Relaxed crystal structures

LaPd3Au2 (P6/mmm), relaxed in r2SCAN:
{"group": "P6/mmm", "cell": {"a": 5.497, "c": 4.465}, "sites": [["La", "1a", 0, 0, 0], ["Pd", "3g", 0.5, 0, 0.5], ["Au", "2c", "1/3", "2/3", 0]]}

Ca2PdAu (Fm-3m), relaxed in r2SCAN:
{"group": "Fm-3m", "cell": {"a": 7.121}, "sites": [["Ca", "8c", 0.25, 0.25, 0.25], ["Pd", "4a", 0, 0, 0], ["Au", "4b", 0.5, 0.5, 0.5]]}

Y2PdAu (Fm-3m), relaxed in r2SCAN:
{"group": "Fm-3m", "cell": {"a": 7.087}, "sites": [["Y", "8c", 0.25, 0.25, 0.25], ["Pd", "4a", 0, 0, 0], ["Au", "4b", 0.5, 0.5, 0.5]]}

Ca2PdAu (Amm2), relaxed in r2SCAN:
{"group": "Amm2", "cell": {"a": 4.46, "b": 3.999, "c": 10.88}, "sites": [["Ca", "2a", 0, 0, 0.14], ["Ca", "2b", 0.5, 0, 0.8595], ["Pd", "2a", 0, 0, 0.4219], ["Au", "2b", 0.5, 0, 0.5774]]}

Sr2PdAu (Amm2), relaxed in r2SCAN:
{"group": "Amm2", "cell": {"a": 4.615, "b": 4.278, "c": 11.489}, "sites": [["Sr", "2a", 0, 0, 0.141], ["Sr", "2b", 0.5, 0, 0.8634], ["Pd", "2a", 0, 0, 0.4304], ["Au", "2b", 0.5, 0, 0.5766]]}

Li2PdAu (Fm-3m), relaxed in r2SCAN:
{"group": "Fm-3m", "cell": {"a": 6.012}, "sites": [["Li", "8c", 0.25, 0.25, 0.25], ["Pd", "4a", 0, 0, 0], ["Au", "4b", 0.5, 0.5, 0.5]]}

YPdAu (I4mm), relaxed in r2SCAN:
{"group": "I4mm", "cell": {"a": 3.66, "c": 8.965}, "sites": [["Y", "2a", 0, 0, 0], ["Pd", "2a", 0, 0, 0.3373], ["Au", "2a", 0, 0, 0.6686]]}

PdAuBe2 (Fm-3m), relaxed in r2SCAN:
{"group": "Fm-3m", "cell": {"a": 5.758}, "sites": [["Be", "8c", 0.25, 0.25, 0.25], ["Pd", "4a", 0, 0, 0], ["Au", "4b", 0.5, 0.5, 0.5]]}

Ca2PdAu (P4/mmm), relaxed in r2SCAN:
{"group": "P4/mmm", "cell": {"a": 3.57, "c": 7.069}, "sites": [["Ca", "2h", 0.5, 0.5, 0.2427], ["Pd", "1a", 0, 0, 0], ["Au", "1b", 0, 0, 0.5]]}

Ca2PdAu (P4/mmm), relaxed in r2SCAN:
{"group": "P4/mmm", "cell": {"a": 5.019, "c": 3.583}, "sites": [["Ca", "2e", 0, 0.5, 0.5], ["Pd", "1a", 0, 0, 0], ["Au", "1c", 0.5, 0.5, 0]]}
